Relaxed structures: Fm-3m BaO(100) on R-3m NaErS2(10-14)

2 cells of BaO(100) on 1 of NaErS2(10-14), with [011] along [1-210]; the film is strained by +2.0% and +0.3% in the plane and −0.5% along its normal. The learned potential PET-MAD placed the film on the substrate, for up to three pairs of terminations. DFT then relaxed up to 6 Å on each side of the interface, with the rest of the substrate held and the rest of the film rigid, and the same atoms of each slab alone.

The interface (14 Ba, 7 Er, 7 Na, 14 O and 14 S atoms), relaxed in r2SCAN+rVV10:
56
Lattice="3.914 0 0 0 7.9543 0 0 0 50.4" pbc="T T F"
S 1.96 6.401 6.97
Na 0.003 4.329 7.097
S 1.958 2.152 7.177
Er 0.001 0.222 7.264
S 0 0.381 9.91
Er 1.957 2.307 9.91
Na 1.956 6.241 9.903
S 3.913 4.182 10.002
S 1.957 2.354 12.678
Na 0 0.251 12.757
Er 0 4.228 12.757
S 1.957 6.102 12.836
Na 1.957 2.177 15.546
S 0 4.28 15.467
Er 1.957 6.154 15.546
S 0 0.073 15.625
Er 0 0.125 18.336
Na 0 4.103 18.336
S 1.957 6.206 18.256
S 1.957 1.999 18.415
S 0.001 0.181 21.026
Er 1.958 2.082 21.121
Na 1.958 5.982 21.12
S 0.002 3.897 21.29
Na 0.004 7.863 23.752
S 1.96 2.04 23.873
S 1.96 5.826 23.947
Er 0.004 3.979 24.166
O 0.002 3.91 26.354
Ba 1.969 1.868 26.874
Ba 1.973 6.023 26.909
O 0.006 7.917 27.176
O 1.965 2.028 29.688
Ba 0.01 3.942 29.706
O 1.965 5.848 29.707
Ba 0.018 7.928 29.712
Ba 1.968 1.955 32.43
O 0.011 3.944 32.43
Ba 1.968 5.932 32.43
O 0.011 7.921 32.43
O 1.968 1.955 35.174
Ba 0.011 3.944 35.174
O 1.968 5.932 35.174
Ba 0.011 7.921 35.174
Ba 1.968 1.955 37.918
O 0.011 3.944 37.918
Ba 1.968 5.932 37.918
O 0.011 7.921 37.918
O 1.958 1.957 40.734
Ba 0.016 3.947 40.677
O 1.958 5.935 40.734
Ba 0.016 7.925 40.677
O 0.005 3.934 43.252
O 0.005 7.911 43.252
Ba 1.967 1.954 43.379
Ba 1.967 5.931 43.379

The strained slab of Fm-3m BaO(100) alone (14 Ba and 14 O atoms), relaxed in r2SCAN+rVV10:
28
Lattice="3.914 0 0 0 7.9543 0 0 0 30.24" pbc="T T F"
Ba 1.951 1.954 6.92
Ba 1.958 5.932 6.923
O 0.011 7.923 7.049
O 0.012 3.945 7.05
O 1.963 1.957 9.547
O 1.963 5.936 9.546
Ba 0.008 3.949 9.621
Ba 0.006 7.928 9.623
Ba 1.974 1.964 12.381
O 0.017 3.953 12.381
Ba 1.974 5.941 12.381
O 0.017 7.93 12.381
O 1.974 1.964 15.125
Ba 0.017 3.953 15.125
O 1.974 5.941 15.125
Ba 0.017 7.93 15.125
Ba 1.974 1.964 17.869
O 0.017 3.953 17.869
Ba 1.974 5.941 17.869
O 0.017 7.93 17.869
Ba 0.021 3.957 20.628
Ba 0.021 7.934 20.628
O 1.964 1.966 20.685
O 1.964 5.944 20.685
O 0.01 3.943 23.203
O 0.01 7.92 23.203
Ba 1.973 1.963 23.331
Ba 1.973 5.94 23.331
